Relaxed point defects in Cu2MgSnSe4 (Pmn21)

Each is one defect in a periodic cell, named by the atoms that it adds and removes. Nearby atoms may have rearranged, and its site needn't be the most stable one. Unless it was free, the lattice is the bulk crystal's, which may come from another functional.

One Se vacancy (Cu16Mg8Se31Sn8), relaxed in r2SCAN:
63
Lattice="8.1687 7.024 -6.703 8.1687 -7.024 -6.703 -8.1687 -7.024 -6.703" pbc="T T T"
Se 6.051 -6.022 -17.656
Cu 6.117 -8.29 -16.769
Se 6.14 -8.063 -14.364
Se 2.085 -7.996 -14.397
Se 6.239 -1.077 -14.301
Se 10.099 -1.077 -14.301
Se 2.029 -1.008 -14.337
Se 14.309 -1.008 -14.337
Se 4.067 -4.684 -14.193
Sn 8.169 -2.825 -13.608
Mg 4.082 -9.354 -13.447
Cu 2.064 -5.774 -13.397
Mg 4.15 -2.206 -13.44
Mg 12.188 -2.206 -13.44
Cu 5.667 -6.076 -13.211
Mg 0 -11.696 -11.24
Se -2.051 -5.972 -10.993
Se 2.051 -5.972 -10.993
Se 2.118 1.002 -10.953
Se 6.129 1.06 -11.003
Se 10.209 1.06 -11.003
Se 0 -9.182 -10.869
Se 4.069 -9.234 -10.86
Se 6.152 -5.949 -10.926
Se 8.169 -2.201 -10.949
Se 0 -2.222 -10.845
Se 4.105 -2.238 -10.841
Se 12.233 -2.238 -10.841
Sn -4.07 -4.682 -10.064
Mg 0 -4.688 -10.073
Sn 4.07 -4.682 -10.064
Cu 2.052 -1.266 -10.066
Cu 6.17 -1.196 -10.11
Cu 10.168 -1.196 -10.11
Mg 8.169 2.346 -10.082
Sn 4.119 2.368 -10.084
Sn 12.219 2.368 -10.084
Cu -2.048 -8.197 -9.981
Cu 2.048 -8.197 -9.981
Cu 6.116 -8.222 -10.041
Mg 8.169 -4.546 -10.041
Se 2.03 -1.039 -7.661
Se 6.084 -0.972 -7.694
Se -4.056 -4.794 -7.487
Se 0 -4.755 -7.486
Se 4.056 -4.794 -7.487
Se 4.102 2.34 -7.49
Se 8.169 2.273 -7.488
Se 8.169 -4.657 -7.379
Sn 8.169 -2.1 -6.753
Cu -2.009 -5.866 -6.71
Cu 2.009 -5.866 -6.71
Cu -6.085 -5.805 -6.665
Cu 6.086 -5.805 -6.665
Sn 0 -2.314 -6.691
Mg 4.087 -2.33 -6.744
Cu 6.105 1.25 -6.694
Sn 8.169 4.725 -6.725
Cu 2.502 0.948 -6.508
Se 4.1 -2.209 -4.157
Se 2.017 1.075 -4.223
Se 0 -2.2 -4.115
Cu 2.053 -1.198 -3.338
